Relaxed structures: Fm-3m Au(111) on Cmcm YGe(010)

9 cells of Au(111) on 4 of YGe(010), with [1-10] along [100]; the film is strained by +4.4% and −1.9% in the plane and −1.6% along its normal. The learned potential PET-MAD placed the film on the substrate, for up to three pairs of terminations. DFT then relaxed up to 6 Å on each side of the interface, with the rest of the substrate held and the rest of the film rigid, and the same atoms of each slab alone.

The interface (Au45Ge24Y24), relaxed in r2SCAN+rVV10:
93
Lattice="0 8.5527 0 -7.8845 -4.2763 0 0 0 40.32" pbc="T T F"
Y -6.907 0.006 7.391
Y -2.965 0.006 7.391
Y -6.907 4.282 7.391
Y -2.965 4.282 7.391
Ge -4.935 -2.134 7.829
Ge -4.935 2.143 7.829
Ge -0.993 2.143 7.829
Ge -0.993 6.419 7.829
Ge -6.904 -2.136 9.682
Ge -6.904 2.14 9.682
Ge -2.961 2.14 9.682
Ge -2.961 6.416 9.682
Y -4.931 0.001 10.266
Y -0.989 0.001 10.266
Y -4.931 4.277 10.266
Y -0.989 4.277 10.266
Y -6.899 -2.138 12.643
Y -6.899 2.138 12.643
Y -2.957 2.138 12.643
Y -2.957 6.415 12.643
Ge -4.928 0 13.218
Ge -0.986 0 13.218
Ge -4.928 4.276 13.218
Ge -0.986 4.276 13.218
Ge -6.899 0 15.027
Ge -2.957 0 15.027
Ge -6.899 4.276 15.027
Ge -2.957 4.276 15.027
Y -4.928 -2.138 15.601
Y -4.928 2.138 15.601
Y -0.986 2.138 15.601
Y -0.986 6.414 15.601
Y -6.898 0.003 18.011
Y -2.952 0.001 17.982
Y -6.898 4.278 18.017
Y -2.96 4.282 17.981
Ge -4.951 -2.135 18.549
Ge -0.958 6.417 18.547
Ge -4.942 2.136 18.578
Ge -0.969 2.146 18.579
Ge -2.956 2.143 20.244
Ge -2.953 6.42 20.198
Ge -6.915 -2.134 20.376
Ge -6.882 2.143 20.383
Y -4.874 0.011 21.081
Y -1.041 0.013 21.086
Y -4.87 4.279 21.089
Y -1.038 4.271 21.078
Au -2.981 6.434 22.872
Au -0.354 2.141 23.257
Au -5.523 2.159 23.263
Au -2.946 0.687 23.439
Au -2.939 3.634 23.443
Au -5.643 -0.718 23.696
Au -5.64 5.04 23.695
Au -0.278 5.035 23.685
Au -0.254 7.816 23.687
Au -2.072 -0.751 25.85
Au -2.018 2.122 25.816
Au -7.333 -3.561 25.941
Au -4.602 -2.143 25.91
Au -7.348 -0.758 25.931
Au -4.623 0.728 25.877
Au -7.21 2.118 25.949
Au -4.63 3.525 25.87
Au -2.082 4.995 25.864
Au -6.348 -2.184 28.196
Au -3.72 -0.758 28.196
Au -6.348 0.667 28.196
Au -1.092 0.667 28.196
Au -3.72 2.093 28.196
Au -6.348 3.518 28.196
Au -1.092 3.518 28.196
Au -3.72 4.944 28.196
Au -1.092 6.369 28.196
Au -5.416 -0.757 30.523
Au -2.788 0.669 30.523
Au -5.416 2.094 30.523
Au -0.16 2.094 30.523
Au -2.788 3.52 30.523
Au -5.416 4.945 30.523
Au -0.16 4.945 30.523
Au -2.788 6.371 30.523
Au -0.16 7.796 30.523
Au -7.105 -3.603 32.898
Au -4.477 -2.178 32.898
Au -7.105 -0.752 32.898
Au -1.849 -0.752 32.898
Au -4.477 0.673 32.898
Au -7.105 2.099 32.898
Au -1.849 2.099 32.898
Au -4.477 3.524 32.898
Au -1.849 4.95 32.898

The strained slab of Fm-3m Au(111) alone (Au45), relaxed in r2SCAN+rVV10:
45
Lattice="0 8.5527 0 -7.8845 -4.2763 0 0 0 23.04" pbc="T T F"
Au -5.606 -0.741 6.894
Au -2.978 0.685 6.894
Au -5.606 2.11 6.894
Au -0.349 2.11 6.894
Au -2.978 3.536 6.894
Au -5.606 4.961 6.894
Au -0.349 4.961 6.894
Au -2.978 6.387 6.894
Au -0.349 7.812 6.894
Au -7.285 -3.564 9.223
Au -4.657 -2.139 9.223
Au -7.285 -0.713 9.223
Au -2.029 -0.713 9.223
Au -4.657 0.712 9.223
Au -7.285 2.138 9.223
Au -2.029 2.138 9.223
Au -4.657 3.563 9.223
Au -2.029 4.989 9.223
Au -6.353 -2.132 11.519
Au -3.725 -0.707 11.519
Au -6.353 0.719 11.519
Au -1.097 0.719 11.519
Au -3.725 2.144 11.519
Au -6.353 3.57 11.519
Au -1.097 3.57 11.519
Au -3.725 4.995 11.519
Au -1.097 6.42 11.519
Au -5.421 -0.705 13.845
Au -2.793 0.721 13.845
Au -5.421 2.146 13.845
Au -0.165 2.146 13.845
Au -2.793 3.571 13.845
Au -5.421 4.997 13.845
Au -0.165 4.997 13.845
Au -2.793 6.422 13.845
Au -0.165 7.848 13.845
Au -7.11 -3.551 16.22
Au -4.482 -2.126 16.22
Au -7.11 -0.701 16.22
Au -1.854 -0.701 16.22
Au -4.482 0.725 16.22
Au -7.11 2.15 16.22
Au -1.854 2.15 16.22
Au -4.482 3.576 16.22
Au -1.854 5.001 16.22

The interface (Au45Ge24Y24), relaxed in r2SCAN+rVV10:
93
Lattice="0 8.5527 0 -7.8845 -4.2763 0 0 0 40.32" pbc="T T F"
Ge -6.905 -0.001 7.342
Ge -2.963 -0.001 7.342
Ge -6.905 4.275 7.342
Ge -2.963 4.275 7.342
Y -4.934 -2.139 7.571
Y -4.934 2.137 7.571
Y -0.992 2.137 7.571
Y -0.992 6.414 7.571
Y -6.9 -0.002 10.162
Y -2.958 -0.002 10.162
Y -6.9 4.274 10.162
Y -2.958 4.274 10.162
Ge -4.928 -2.138 10.781
Ge -4.928 2.138 10.781
Ge -0.986 2.138 10.781
Ge -0.986 6.414 10.781
Ge -6.899 -2.138 12.552
Ge -6.899 2.138 12.552
Ge -2.957 2.138 12.552
Ge -2.957 6.415 12.552
Y -4.928 0 13.127
Y -0.986 0 13.127
Y -4.928 4.276 13.127
Y -0.986 4.276 13.127
Y -6.899 -2.138 15.511
Y -6.899 2.138 15.511
Y -2.957 2.138 15.511
Y -2.957 6.415 15.511
Ge -4.928 0 16.085
Ge -0.986 0 16.085
Ge -4.928 4.276 16.085
Ge -0.986 4.276 16.085
Ge -6.879 0.011 17.88
Ge -2.975 -0.008 17.878
Ge -6.876 4.267 17.877
Ge -2.977 4.287 17.877
Y -0.984 2.139 18.38
Y -4.94 -2.138 18.549
Y -0.983 6.415 18.457
Y -4.912 2.14 18.555
Y -6.912 0.046 20.989
Y -2.937 -0.035 20.983
Ge -0.979 2.14 21.035
Y -6.911 4.244 20.98
Y -2.93 4.312 20.977
Ge -0.982 6.42 21.244
Ge -5.005 -2.137 21.41
Ge -4.837 2.145 21.428
Au -0.995 4.926 23.409
Au -0.963 7.947 23.403
Au -6.383 2.138 23.476
Au -0.999 2.16 23.496
Au -3.476 6.454 23.465
Au -3.697 0.769 23.648
Au -3.705 3.569 23.639
Au -6.16 5.039 23.634
Au -6.152 -0.736 23.651
Au -0.113 6.415 25.845
Au -2.697 -0.71 25.867
Au -0.098 0.705 25.863
Au -2.691 2.144 25.929
Au -5.403 3.54 25.943
Au -0.104 3.573 25.86
Au -2.701 4.992 25.871
Au -5.298 -2.149 25.973
Au -5.398 0.717 25.953
Au -7.063 -2.159 28.209
Au -4.434 -0.733 28.209
Au -7.063 0.692 28.209
Au -1.806 0.692 28.209
Au -4.434 2.117 28.209
Au -7.063 3.543 28.209
Au -1.806 3.543 28.209
Au -4.434 4.968 28.209
Au -1.806 6.394 28.209
Au -6.13 -0.732 30.535
Au -3.502 0.694 30.535
Au -6.13 2.119 30.535
Au -0.874 2.119 30.535
Au -3.502 3.545 30.535
Au -6.13 4.97 30.535
Au -0.874 4.97 30.535
Au -3.502 6.395 30.535
Au -0.874 7.821 30.535
Au -7.82 -3.578 32.91
Au -5.192 -2.153 32.91
Au -7.82 -0.727 32.91
Au -2.563 -0.727 32.91
Au -5.192 0.698 32.91
Au -7.82 2.124 32.91
Au -2.563 2.124 32.91
Au -5.192 3.549 32.91
Au -2.563 4.974 32.91
